Relaxed structures from a DFT study of Al on Se's site in free-standing monolayer 2H-MoSe2

They can include metastable forms and reference structures, such as a clean host or a free molecule. Learned potentials proposed many of the starting structures, and made any amorphous part.

A slab (AlMo36Se71, charge +1, net moment 4 μB), relaxed in r2SCAN+rVV10:
108
Lattice="19.822 0 0 -9.911 17.1663 0 0 0 19" pbc="T T F"
Se 0 1.907 7.678
Se 3.324 1.904 7.72
Se 16.499 1.9 7.71
Se -1.654 4.791 7.712
Se 1.66 4.785 7.718
Se -8.242 16.197 7.717
Se 8.246 16.199 7.713
Se 6.613 1.908 7.779
Se 9.909 1.909 7.79
Se 13.211 1.912 7.777
Se 4.956 4.769 7.776
Se 8.261 4.771 7.792
Se 11.563 4.768 7.791
Se 14.863 4.769 7.775
Se -3.306 7.631 7.777
Se -0.002 7.638 7.769
Se 3.31 7.633 7.779
Se 6.61 7.628 7.792
Se 9.909 7.629 7.796
Se 13.214 7.632 7.791
Se -4.959 10.489 7.79
Se -1.652 10.495 7.784
Se 1.655 10.491 7.784
Se 4.956 10.489 7.79
Se 8.261 10.49 7.791
Se 11.565 10.487 7.792
Se -6.606 13.349 7.779
Se -3.301 13.347 7.785
Se 6.609 13.344 7.777
Se 9.91 13.349 7.776
Se -0.002 13.351 7.786
Se 3.303 13.35 7.783
Se -4.95 16.208 7.77
Se -1.648 16.214 7.785
Se 1.65 16.21 7.784
Se 4.946 16.207 7.77
Mo 0.001 0.012 9.329
Mo -1.644 2.858 9.324
Mo 1.637 2.852 9.335
Mo 3.287 0.012 9.401
Mo 6.603 0 9.436
Mo 9.914 0 9.446
Mo 13.217 0.005 9.434
Mo 16.537 0.009 9.398
Mo 4.944 2.856 9.423
Mo 8.255 2.863 9.448
Mo 11.565 2.858 9.447
Mo 14.888 2.853 9.418
Mo -3.29 5.709 9.42
Mo 0.003 5.701 9.4
Mo 3.291 5.713 9.422
Mo 6.602 5.717 9.446
Mo 13.218 5.722 9.445
Mo -4.95 8.58 9.447
Mo -1.653 8.582 9.435
Mo 1.651 8.577 9.435
Mo 4.956 8.579 9.447
Mo -3.306 11.441 9.446
Mo 0.003 11.442 9.444
Mo 3.303 11.447 9.446
Mo 6.607 11.445 9.447
Mo 9.914 11.449 9.445
Mo -6.609 11.45 9.448
Mo -8.263 14.32 9.422
Mo -4.956 14.307 9.436
Mo -1.653 14.308 9.444
Mo 1.652 14.303 9.444
Mo 4.962 14.306 9.434
Mo 8.262 14.325 9.42
Mo 9.914 5.721 9.453
Mo 8.258 8.586 9.453
Mo 11.562 8.581 9.453
Se 3.239 1.906 11.059
Se 6.587 1.906 11.094
Se 9.91 1.907 11.105
Se 13.239 1.91 11.092
Se 16.59 1.903 11.056
Se -1.614 4.712 11.056
Se 1.617 4.71 11.06
Se 4.936 4.758 11.088
Se 8.255 4.768 11.108
Se 11.571 4.764 11.107
Se 14.885 4.756 11.084
Se -3.291 7.608 11.093
Se -0.002 7.604 11.077
Se 3.294 7.612 11.094
Se 6.604 7.624 11.108
Se 9.909 7.629 11.112
Se 13.221 7.627 11.107
Se -4.957 10.49 11.106
Se -1.65 10.485 11.1
Se 1.653 10.481 11.101
Se 4.953 10.49 11.105
Se 8.261 10.499 11.108
Se 11.564 10.495 11.108
Se -6.618 13.372 11.094
Se -3.308 13.354 11.1
Se -0.001 13.351 11.103
Se 3.311 13.358 11.1
Se 6.621 13.369 11.092
Se 9.909 13.373 11.086
Se -4.979 16.225 11.079
Se -1.657 16.218 11.101
Se 1.661 16.213 11.1
Se 4.977 16.225 11.075
Se -8.29 16.271 11.057
Se 8.292 16.275 11.058
Al 0.001 1.906 11.322

A slab (AlMo36Se71, charge +1, net moment 2 μB), relaxed in HSE06:
108
Lattice="19.6876 0 0 -9.8438 17.05 0 0 0 19" pbc="T T F"
Se 0 1.894 7.841
Se 3.312 1.892 7.817
Se 16.379 1.893 7.82
Se -1.654 4.761 7.82
Se 1.654 4.765 7.817
Se -8.187 16.078 7.818
Se 8.186 16.077 7.817
Se 6.571 1.898 7.872
Se 9.844 1.897 7.88
Se 13.118 1.898 7.871
Se 4.928 4.739 7.875
Se 8.207 4.738 7.878
Se 11.482 4.739 7.879
Se 14.761 4.739 7.876
Se -3.288 7.582 7.872
Se 0 7.58 7.872
Se 3.289 7.584 7.87
Se 6.567 7.579 7.878
Se 9.844 7.577 7.882
Se 13.122 7.579 7.879
Se -4.924 10.418 7.88
Se -1.642 10.42 7.873
Se 1.642 10.421 7.873
Se 4.925 10.418 7.878
Se 8.204 10.415 7.878
Se 11.484 10.415 7.879
Se -6.562 13.252 7.872
Se -3.281 13.259 7.874
Se 0 13.261 7.876
Se 3.281 13.259 7.873
Se 6.562 13.252 7.87
Se 9.845 13.254 7.875
Se -4.92 16.102 7.874
Se -1.639 16.104 7.874
Se 1.639 16.104 7.873
Se 4.92 16.102 7.872
Mo 1.677 2.863 9.442
Mo 18.015 2.86 9.449
Mo 9.844 17.009 9.444
Mo 3.255 0.015 9.499
Mo 6.563 0.006 9.522
Mo 9.844 0 9.527
Mo 13.125 0.005 9.521
Mo 16.431 0.014 9.499
Mo 4.918 2.836 9.516
Mo 8.202 2.844 9.53
Mo 11.487 2.844 9.53
Mo 14.77 2.836 9.516
Mo -3.274 5.682 9.516
Mo 0 5.654 9.499
Mo 3.275 5.684 9.514
Mo 6.566 5.685 9.528
Mo 9.844 5.683 9.532
Mo 13.123 5.685 9.529
Mo -1.645 8.523 9.522
Mo 1.646 8.523 9.521
Mo 4.924 8.523 9.529
Mo 8.203 8.525 9.532
Mo 11.485 8.525 9.533
Mo 14.765 8.522 9.53
Mo -3.281 11.366 9.527
Mo 0 11.363 9.525
Mo 3.282 11.367 9.526
Mo 6.566 11.366 9.529
Mo 9.844 11.363 9.529
Mo 13.122 11.366 9.53
Mo -8.2 14.215 9.516
Mo -4.926 14.205 9.522
Mo -1.643 14.21 9.525
Mo 1.643 14.21 9.525
Mo 4.926 14.205 9.521
Mo 8.2 14.213 9.515
Al 0.012 1.891 11.11
Se 3.257 1.89 11.161
Se 6.557 1.895 11.176
Se 9.844 1.894 11.179
Se 13.131 1.894 11.175
Se 16.43 1.889 11.161
Se -1.624 4.718 11.162
Se 1.626 4.719 11.159
Se 4.919 4.735 11.167
Se 8.203 4.736 11.183
Se 11.486 4.736 11.183
Se 14.769 4.734 11.168
Se -3.278 7.572 11.176
Se 0.001 7.56 11.156
Se 3.279 7.573 11.174
Se 6.562 7.577 11.182
Se 9.844 7.578 11.183
Se 13.126 7.577 11.183
Se -4.921 10.419 11.179
Se -1.639 10.416 11.176
Se 1.641 10.416 11.176
Se 4.922 10.419 11.178
Se 8.204 10.42 11.182
Se 11.484 10.42 11.183
Se -6.566 13.266 11.176
Se -3.284 13.263 11.177
Se 0 13.261 11.174
Se 3.284 13.263 11.176
Se 6.566 13.265 11.175
Se 9.844 13.264 11.167
Se -8.211 16.127 11.162
Se -4.938 16.112 11.156
Se -1.644 16.104 11.176
Se 1.644 16.104 11.176
Se 4.938 16.111 11.156
Se 8.21 16.124 11.159

A slab (AlMo36Se71, charge +1), relaxed in HSE06:
108
Lattice="19.6876 0 0 -9.8438 17.05 0 0 0 19" pbc="T T F"
Se -1.66 4.819 7.777
Se -8.14 16.043 7.777
Se -0.024 1.88 7.86
Se 3.242 1.913 7.885
Se 6.543 1.905 7.908
Se 9.836 1.902 7.916
Se 13.126 1.907 7.912
Se 16.382 1.9 7.858
Se 1.638 4.695 7.882
Se 4.898 4.722 7.923
Se 8.181 4.731 7.916
Se 11.463 4.731 7.901
Se 14.743 4.737 7.88
Se -3.295 7.61 7.85
Se 0.012 7.596 7.869
Se 3.281 7.556 7.907
Se 6.547 7.56 7.916
Se 9.821 7.564 7.901
Se 13.106 7.574 7.875
Se -4.918 10.421 7.861
Se -1.625 10.437 7.865
Se 1.66 10.427 7.893
Se 4.925 10.409 7.915
Se 8.188 10.402 7.901
Se 11.473 10.403 7.875
Se -6.54 13.232 7.85
Se 9.834 13.239 7.879
Se -3.259 13.266 7.865
Se 0.025 13.276 7.892
Se 3.304 13.271 7.911
Se 6.573 13.254 7.91
Se -4.9 16.104 7.87
Se -1.624 16.116 7.894
Se 1.661 16.118 7.912
Se 4.953 16.121 7.93
Se 8.194 16.077 7.856
Mo -1.681 2.982 9.436
Mo -9.747 16.94 9.435
Mo 6.564 0.001 9.541
Mo 1.556 2.799 9.522
Mo 14.781 2.855 9.543
Mo -3.287 5.714 9.495
Mo -0.034 5.67 9.495
Mo 13.112 5.689 9.536
Mo -1.647 8.538 9.509
Mo 1.642 8.526 9.54
Mo 11.475 8.519 9.535
Mo 14.758 8.532 9.514
Mo -3.275 11.37 9.515
Mo 0.009 11.372 9.533
Mo 9.843 11.351 9.535
Mo 13.128 11.355 9.514
Mo -8.179 14.185 9.495
Mo -4.914 14.196 9.509
Mo -1.632 14.213 9.534
Mo 8.222 14.213 9.542
Mo -6.592 17.025 9.496
Mo 9.852 0.005 9.559
Mo 13.145 0.018 9.566
Mo 16.465 0.033 9.553
Mo 4.882 2.824 9.564
Mo 8.185 2.84 9.566
Mo 11.484 2.848 9.564
Mo 3.246 5.659 9.564
Mo 6.541 5.671 9.572
Mo 9.829 5.677 9.559
Mo 4.912 8.51 9.566
Mo 8.191 8.515 9.559
Mo 3.29 11.371 9.558
Mo 6.567 11.362 9.563
Mo 1.659 14.219 9.556
Mo 4.947 14.217 9.565
Al -0.512 1.594 11.119
Se 3.191 1.846 11.172
Se 6.537 1.879 11.209
Se 9.838 1.896 11.212
Se 13.144 1.914 11.21
Se 16.47 1.939 11.223
Se 1.555 4.687 11.175
Se 4.89 4.718 11.219
Se 8.19 4.731 11.219
Se 11.483 4.746 11.206
Se -1.656 4.786 11.164
Se 14.772 4.768 11.17
Se -3.287 7.596 11.159
Se -0.016 7.571 11.157
Se 3.256 7.564 11.208
Se 6.552 7.569 11.218
Se 9.842 7.577 11.202
Se 13.126 7.587 11.18
Se -4.917 10.421 11.165
Se -1.642 10.422 11.17
Se 1.636 10.42 11.194
Se 4.921 10.414 11.211
Se 8.211 10.413 11.205
Se 11.493 10.415 11.179
Se -6.55 13.246 11.159
Se 9.874 13.249 11.17
Se -3.28 13.259 11.171
Se 0.004 13.263 11.189
Se 3.296 13.269 11.211
Se 6.589 13.266 11.209
Se -8.169 16.062 11.163
Se -4.937 16.092 11.158
Se -1.642 16.099 11.195
Se 1.655 16.111 11.211
Se 4.963 16.126 11.199
Se 8.27 16.13 11.223

A slab (AlMo36Se71, charge +1), relaxed in HSE06:
108
Lattice="19.6876 0 0 -9.8438 17.05 0 0 0 19" pbc="T T F"
Se -0.002 1.912 7.616
Se 3.312 1.9 7.661
Se 6.575 1.898 7.734
Se 9.844 1.897 7.747
Se 13.112 1.897 7.734
Se 16.374 1.898 7.659
Se -1.651 4.75 7.691
Se 1.65 4.744 7.696
Se 4.929 4.746 7.744
Se 14.757 4.746 7.742
Se -8.234 16.108 7.705
Se -4.919 16.096 7.732
Se -1.637 16.097 7.743
Se 1.639 16.097 7.744
Se 4.922 16.096 7.735
Se 8.236 16.11 7.709
Se 8.207 4.745 7.753
Se 11.48 4.745 7.752
Se -3.289 7.576 7.756
Se 0.001 7.569 7.758
Se 3.289 7.573 7.76
Se 6.567 7.586 7.764
Se 9.843 7.588 7.767
Se 13.12 7.587 7.762
Se -4.93 10.421 7.767
Se -1.643 10.412 7.761
Se 1.645 10.411 7.762
Se 4.93 10.42 7.77
Se 8.207 10.426 7.77
Se 11.48 10.427 7.769
Se -6.576 13.265 7.757
Se -3.284 13.254 7.753
Se 0.001 13.252 7.756
Se 3.286 13.253 7.755
Se 6.576 13.265 7.759
Se 9.844 13.268 7.762
Mo 3.252 0.029 9.347
Mo 16.437 0.03 9.349
Mo 0.008 0.104 9.319
Mo 1.645 2.788 9.275
Mo 18.037 2.799 9.272
Mo 6.56 0.005 9.384
Mo 9.844 -0.001 9.395
Mo 13.129 0.006 9.385
Mo 4.913 2.835 9.373
Mo 8.201 2.845 9.397
Mo 11.486 2.845 9.397
Mo 14.774 2.836 9.371
Mo -0.001 5.634 9.373
Mo 3.274 5.659 9.391
Mo 6.565 5.684 9.406
Mo 9.844 5.687 9.41
Mo 13.122 5.685 9.404
Mo 16.412 5.663 9.387
Mo -1.644 8.51 9.407
Mo 1.643 8.509 9.409
Mo 4.923 8.519 9.418
Mo 8.204 8.531 9.421
Mo 11.483 8.531 9.419
Mo 14.764 8.521 9.415
Mo -6.57 11.378 9.417
Mo -3.283 11.364 9.411
Mo 0 11.357 9.41
Mo 3.284 11.364 9.413
Mo 6.57 11.378 9.419
Mo 9.844 11.379 9.421
Mo -8.215 14.242 9.401
Mo -4.93 14.212 9.396
Mo -1.643 14.208 9.4
Mo 1.645 14.208 9.401
Mo 4.931 14.213 9.399
Mo 8.216 14.242 9.402
Se 3.237 1.885 11.007
Se 6.549 1.894 11.037
Se 9.844 1.894 11.046
Se 13.139 1.895 11.036
Se 16.451 1.89 11.007
Se -1.618 4.658 11.028
Se 1.612 4.653 11.029
Se 4.92 4.719 11.04
Se 14.768 4.721 11.037
Se -0.001 7.536 11.039
Se -4.95 16.125 11.018
Se -1.647 16.107 11.043
Se 1.648 16.108 11.044
Se 4.951 16.126 11.02
Se -8.235 16.199 11.011
Se 8.242 16.201 11.008
Se 8.203 4.732 11.057
Se 11.486 4.733 11.056
Se -3.278 7.553 11.054
Se 3.277 7.551 11.056
Se 6.563 7.573 11.067
Se 9.844 7.578 11.068
Se 13.125 7.574 11.065
Se -4.924 10.422 11.064
Se -1.641 10.408 11.06
Se 1.641 10.408 11.061
Se 4.924 10.421 11.066
Se 8.205 10.429 11.073
Se 11.484 10.429 11.072
Se -6.572 13.289 11.055
Se -3.287 13.269 11.053
Se 0 13.262 11.052
Se 3.288 13.269 11.054
Se 6.574 13.29 11.057
Se 9.845 13.289 11.061
Al 0.003 2.364 11.384

A slab (AlMo36Se71, net moment 3 μB), relaxed in HSE06:
108
Lattice="19.6876 0 0 -9.8438 17.05 0 0 0 19" pbc="T T F"
Se 0.001 1.894 7.684
Se 3.304 1.89 7.724
Se 16.385 1.89 7.721
Se -1.648 4.757 7.721
Se 1.649 4.757 7.723
Se -8.188 16.086 7.724
Se 8.19 16.085 7.722
Se 6.568 1.897 7.786
Se 9.843 1.897 7.796
Se 13.119 1.897 7.782
Se 4.926 4.738 7.785
Se 8.205 4.737 7.797
Se 11.482 4.737 7.796
Se 14.762 4.738 7.781
Se -3.286 7.581 7.783
Se 0 7.586 7.777
Se 3.287 7.581 7.785
Se 6.565 7.578 7.798
Se 9.844 7.578 7.802
Se 13.123 7.579 7.796
Se -4.924 10.419 7.796
Se -1.642 10.422 7.789
Se 1.642 10.422 7.789
Se 4.924 10.418 7.796
Se 8.204 10.417 7.797
Se 11.484 10.417 7.797
Se -6.562 13.255 7.785
Se -3.28 13.259 7.79
Se 0 13.261 7.792
Se 3.28 13.258 7.788
Se 6.563 13.255 7.784
Se 9.845 13.257 7.784
Se -4.915 16.099 7.779
Se -1.638 16.103 7.789
Se 1.637 16.102 7.788
Se 4.915 16.098 7.775
Mo 0 0.012 9.327
Mo -1.63 2.835 9.326
Mo 1.631 2.836 9.327
Mo 3.263 0.011 9.4
Mo 6.56 0.002 9.434
Mo 9.844 0 9.442
Mo 13.127 0.002 9.43
Mo 16.425 0.01 9.397
Mo 4.908 2.836 9.421
Mo 8.199 2.842 9.445
Mo 11.488 2.842 9.443
Mo 14.78 2.836 9.417
Mo -3.269 5.674 9.418
Mo 0 5.662 9.398
Mo 3.27 5.674 9.42
Mo 6.56 5.682 9.444
Mo 9.844 5.682 9.45
Mo 13.128 5.682 9.441
Mo -4.92 8.521 9.443
Mo -1.642 8.522 9.432
Mo 1.642 8.522 9.432
Mo 4.92 8.521 9.445
Mo 11.485 8.525 9.45
Mo -6.564 11.37 9.445
Mo -3.281 11.367 9.442
Mo 0 11.365 9.44
Mo 3.281 11.367 9.442
Mo 6.565 11.37 9.444
Mo 9.844 11.369 9.443
Mo -8.205 14.223 9.421
Mo -4.925 14.209 9.434
Mo -1.642 14.209 9.441
Mo 1.642 14.209 9.44
Mo 4.925 14.209 9.431
Mo 8.206 14.223 9.419
Mo 8.203 8.525 9.45
Se 16.469 1.892 11.047
Se -1.607 4.682 11.047
Se 1.607 4.683 11.049
Se -8.234 16.159 11.049
Se 8.232 16.158 11.048
Se 3.218 1.893 11.05
Se 6.543 1.895 11.084
Se 9.845 1.894 11.093
Se 13.146 1.894 11.081
Se 4.905 4.727 11.077
Se 8.198 4.734 11.097
Se 11.491 4.733 11.096
Se 14.783 4.726 11.074
Se -3.271 7.56 11.082
Se 0 7.552 11.065
Se 3.271 7.561 11.083
Se 6.558 7.574 11.097
Se 9.844 7.577 11.1
Se 13.13 7.574 11.096
Se -4.921 10.419 11.093
Se -1.639 10.412 11.088
Se 1.64 10.413 11.089
Se 4.921 10.42 11.093
Se 8.204 10.425 11.097
Se 11.484 10.425 11.097
Se -6.573 13.278 11.084
Se -3.286 13.265 11.089
Se 0.001 13.261 11.089
Se 3.287 13.266 11.088
Se 6.573 13.279 11.082
Se 9.844 13.28 11.076
Se -4.944 16.115 11.067
Se -1.646 16.105 11.089
Se 1.648 16.105 11.088
Se 4.944 16.116 11.064
Al 0.002 1.894 11.316

A slab (AlMo36Se71, net moment 1 μB), relaxed in HSE06:
108
Lattice="19.6876 0 0 -9.8438 17.05 0 0 0 19" pbc="T T F"
Se 3.341 1.88 7.817
Se 16.358 1.876 7.81
Se -1.643 4.75 7.844
Se 1.659 4.798 7.815
Se -8.194 16.092 7.845
Se 8.162 16.068 7.81
Se 0.008 1.898 7.895
Se 6.585 1.893 7.867
Se 9.847 1.893 7.877
Se 13.11 1.892 7.868
Se 4.939 4.746 7.867
Se 8.216 4.74 7.875
Se 11.49 4.739 7.88
Se 14.769 4.737 7.884
Se -3.283 7.577 7.885
Se -0.002 7.58 7.881
Se 3.292 7.599 7.867
Se 6.573 7.586 7.875
Se 9.853 7.582 7.885
Se 13.13 7.58 7.889
Se -4.924 10.418 7.894
Se -1.647 10.417 7.886
Se 1.635 10.421 7.876
Se 4.922 10.423 7.877
Se 8.208 10.421 7.88
Se 11.489 10.421 7.888
Se 6.553 13.248 7.868
Se -6.564 13.259 7.885
Se -3.286 13.257 7.886
Se -0.009 13.256 7.881
Se 3.269 13.253 7.871
Se 9.846 13.262 7.883
Se -4.923 16.1 7.882
Se -1.643 16.098 7.876
Se 1.628 16.096 7.871
Se 4.899 16.089 7.862
Mo 1.748 2.908 9.448
Mo 3.274 0.026 9.511
Mo 6.567 0.004 9.524
Mo 4.942 2.839 9.506
Mo 8.211 2.844 9.526
Mo 11.485 2.841 9.527
Mo 14.76 2.823 9.514
Mo 17.965 2.823 9.455
Mo -3.268 5.679 9.526
Mo 0.021 5.667 9.51
Mo 3.289 5.703 9.506
Mo 6.576 5.691 9.521
Mo 9.851 5.685 9.531
Mo 13.128 5.682 9.534
Mo -4.918 8.521 9.542
Mo -1.644 8.522 9.534
Mo 1.647 8.528 9.524
Mo 4.928 8.53 9.526
Mo 8.208 8.529 9.531
Mo 11.49 8.527 9.539
Mo -6.564 11.371 9.542
Mo -3.282 11.366 9.54
Mo -0.003 11.363 9.532
Mo 3.277 11.365 9.527
Mo 6.562 11.366 9.528
Mo 9.844 11.368 9.534
Mo -8.201 14.22 9.526
Mo -4.927 14.207 9.534
Mo -1.646 14.208 9.532
Mo 1.635 14.205 9.526
Mo 4.912 14.197 9.517
Mo 8.184 14.211 9.514
Mo -0.004 17.047 9.527
Mo 3.268 17.047 9.517
Mo 6.558 17.045 9.492
Mo 9.783 16.984 9.457
Al 0.102 1.942 11.004
Se 3.291 1.91 11.167
Se 6.567 1.898 11.172
Se 9.845 1.893 11.177
Se 13.124 1.886 11.172
Se 16.408 1.864 11.164
Se -1.615 4.688 11.158
Se 1.659 4.741 11.168
Se 4.93 4.741 11.155
Se 8.207 4.738 11.177
Se 11.488 4.733 11.182
Se 14.774 4.722 11.169
Se -3.274 7.565 11.188
Se 0.007 7.563 11.165
Se 3.288 7.581 11.173
Se 6.567 7.58 11.177
Se 9.846 7.578 11.183
Se 13.128 7.573 11.189
Se -4.922 10.419 11.19
Se -1.639 10.415 11.187
Se 1.64 10.416 11.18
Se 4.921 10.422 11.177
Se 8.202 10.423 11.182
Se 11.482 10.423 11.189
Se -6.57 13.273 11.187
Se -3.285 13.265 11.187
Se -0.002 13.26 11.179
Se 3.277 13.26 11.175
Se 6.555 13.263 11.172
Se 9.836 13.273 11.169
Se -8.233 16.146 11.159
Se -4.933 16.116 11.165
Se -1.644 16.104 11.18
Se 1.637 16.1 11.175
Se 4.918 16.1 11.153
Se 8.177 16.116 11.166

A slab (AlMo36Se71, net moment 1 μB), relaxed in HSE06:
108
Lattice="19.6876 0 0 -9.8438 17.05 0 0 0 19" pbc="T T F"
Se 0.011 1.901 7.736
Se 16.377 1.884 7.745
Se 8.18 16.082 7.745
Se 3.308 1.893 7.759
Se 6.573 1.896 7.811
Se 9.846 1.896 7.821
Se 13.119 1.897 7.81
Se 4.93 4.741 7.81
Se 8.21 4.739 7.821
Se 11.486 4.738 7.823
Se 14.766 4.738 7.814
Se -1.643 4.757 7.761
Se 1.653 4.76 7.759
Se -3.284 7.58 7.817
Se 0.001 7.581 7.813
Se 3.288 7.586 7.811
Se 6.568 7.582 7.821
Se 9.848 7.58 7.827
Se 13.127 7.579 7.826
Se -4.923 10.419 7.828
Se -1.643 10.42 7.821
Se 1.64 10.42 7.818
Se 4.924 10.42 7.821
Se 8.206 10.42 7.822
Se 11.487 10.42 7.826
Se -6.562 13.258 7.817
Se -3.282 13.259 7.821
Se -0.003 13.259 7.82
Se 3.275 13.256 7.813
Se 6.562 13.254 7.81
Se 9.846 13.26 7.813
Se -8.186 16.09 7.761
Se -4.918 16.102 7.813
Se -1.64 16.101 7.818
Se 1.633 16.101 7.814
Se 4.905 16.093 7.796
Mo 3.264 0.016 9.438
Mo 16.411 0.002 9.42
Mo 19.665 0.003 9.358
Mo 4.92 2.839 9.449
Mo 14.778 2.833 9.448
Mo 18.039 2.821 9.358
Mo 1.659 2.853 9.379
Mo 0.005 5.661 9.438
Mo 3.278 5.683 9.449
Mo 8.202 14.223 9.447
Mo 6.562 0.004 9.463
Mo 9.843 -0.001 9.469
Mo 13.123 0 9.456
Mo 8.204 2.843 9.469
Mo 11.489 2.842 9.47
Mo -3.268 5.673 9.453
Mo 6.566 5.685 9.467
Mo 9.847 5.684 9.475
Mo 13.129 5.682 9.471
Mo -4.919 8.521 9.476
Mo -1.641 8.521 9.466
Mo 1.644 8.523 9.463
Mo 4.924 8.525 9.469
Mo 8.205 8.528 9.475
Mo 11.488 8.527 9.478
Mo -6.564 11.371 9.476
Mo -3.281 11.367 9.474
Mo -0.001 11.364 9.47
Mo 3.28 11.366 9.468
Mo 6.565 11.37 9.47
Mo 9.844 11.371 9.471
Mo -8.206 14.224 9.452
Mo -4.925 14.21 9.466
Mo -1.643 14.209 9.47
Mo 1.64 14.208 9.466
Mo 4.921 14.206 9.456
Se 3.245 1.9 11.089
Se 6.552 1.897 11.112
Se 9.846 1.894 11.119
Se 13.142 1.892 11.108
Se 16.457 1.875 11.081
Se -1.608 4.677 11.08
Se 1.628 4.702 11.089
Se 4.915 4.732 11.102
Se 8.202 4.736 11.121
Se 11.491 4.733 11.123
Se 14.781 4.724 11.105
Se -3.271 7.56 11.116
Se 0.003 7.555 11.099
Se 3.279 7.567 11.112
Se 6.562 7.577 11.121
Se 9.845 7.579 11.126
Se 13.13 7.574 11.126
Se -4.921 10.42 11.124
Se -1.639 10.413 11.121
Se 1.641 10.414 11.118
Se 4.923 10.421 11.119
Se 8.204 10.426 11.123
Se 11.483 10.426 11.126
Se -6.573 13.279 11.116
Se -3.286 13.266 11.121
Se 0 13.261 11.118
Se 3.284 13.264 11.114
Se 6.569 13.277 11.108
Se 9.841 13.28 11.105
Se -4.94 16.117 11.099
Se -1.645 16.106 11.118
Se 1.645 16.104 11.114
Se 4.934 16.11 11.09
Se -8.238 16.16 11.08
Se 8.212 16.156 11.081
Al -0.068 1.854 11.263

A slab (AlMo36Se71, charge -1), relaxed in r2SCAN+rVV10:
108
Lattice="19.822 0 0 -9.911 17.1663 0 0 0 19" pbc="T T F"
Se 3.355 1.885 7.815
Se 16.468 1.885 7.817
Se -1.658 4.823 7.817
Se 1.658 4.824 7.816
Se -8.215 16.179 7.815
Se 8.214 16.179 7.816
Se 0 1.907 7.937
Se 6.626 1.902 7.859
Se 9.912 1.904 7.871
Se 13.197 1.902 7.86
Se 4.958 4.769 7.865
Se 8.261 4.767 7.869
Se 11.561 4.767 7.87
Se 14.865 4.769 7.866
Se -3.308 7.647 7.86
Se 0 7.647 7.862
Se 3.308 7.647 7.86
Se 6.608 7.631 7.869
Se 9.911 7.629 7.873
Se 13.215 7.631 7.87
Se -4.952 10.491 7.87
Se -1.651 10.498 7.866
Se 1.651 10.498 7.867
Se 4.953 10.492 7.871
Se 8.257 10.489 7.869
Se 11.565 10.489 7.869
Se -6.594 13.338 7.859
Se -3.296 13.348 7.866
Se 3.297 13.348 7.867
Se 6.594 13.338 7.86
Se 9.911 13.349 7.865
Se 0.001 13.351 7.87
Se -4.94 16.203 7.861
Se -1.645 16.207 7.866
Se 1.646 16.207 7.867
Se 4.94 16.203 7.862
Mo 4.97 2.845 9.507
Mo 14.852 2.845 9.508
Mo 1.761 2.923 9.455
Mo 8.262 2.858 9.526
Mo 11.56 2.858 9.527
Mo 18.062 2.923 9.456
Mo -3.297 5.742 9.508
Mo 0 5.731 9.503
Mo 3.297 5.742 9.507
Mo 6.61 5.723 9.522
Mo 9.911 5.72 9.527
Mo 13.213 5.723 9.523
Mo -4.954 8.586 9.526
Mo -1.655 8.594 9.521
Mo 1.656 8.594 9.521
Mo 4.955 8.586 9.526
Mo 8.258 8.584 9.527
Mo 11.565 8.584 9.527
Mo -6.603 11.443 9.526
Mo -3.299 11.446 9.527
Mo 0 11.446 9.527
Mo 3.3 11.446 9.528
Mo 6.604 11.443 9.526
Mo 9.911 11.441 9.522
Mo -8.238 14.3 9.506
Mo -4.947 14.296 9.52
Mo -1.649 14.304 9.526
Mo 1.65 14.304 9.527
Mo 4.948 14.296 9.521
Mo 8.238 14.3 9.507
Mo 9.911 17.04 9.455
Mo -6.599 17.161 9.502
Mo -3.292 17.163 9.52
Mo 0 17.161 9.527
Mo 3.292 17.163 9.521
Mo 6.599 17.161 9.503
Al 0.001 1.907 10.902
Se 3.296 1.902 11.166
Se 6.607 1.903 11.179
Se 9.911 1.904 11.183
Se 13.215 1.903 11.18
Se 16.526 1.902 11.167
Se -1.644 4.764 11.167
Se 1.644 4.764 11.166
Se 4.947 4.763 11.161
Se 8.257 4.767 11.182
Se 11.565 4.767 11.182
Se 14.875 4.763 11.162
Se -3.3 7.631 11.18
Se 0 7.63 11.167
Se 3.3 7.631 11.18
Se 6.605 7.627 11.182
Se 9.911 7.629 11.182
Se 13.217 7.628 11.182
Se -4.953 10.492 11.183
Se -1.65 10.492 11.185
Se 1.651 10.492 11.185
Se 4.953 10.491 11.184
Se 8.26 10.493 11.182
Se 11.563 10.493 11.182
Se -6.603 13.353 11.179
Se -3.301 13.352 11.184
Se 0 13.351 11.184
Se 3.302 13.352 11.185
Se 6.604 13.353 11.18
Se 9.912 13.361 11.161
Se -8.259 16.221 11.166
Se -4.955 16.212 11.165
Se -1.651 16.21 11.184
Se 1.651 16.21 11.185
Se 4.955 16.212 11.167
Se 8.259 16.221 11.166
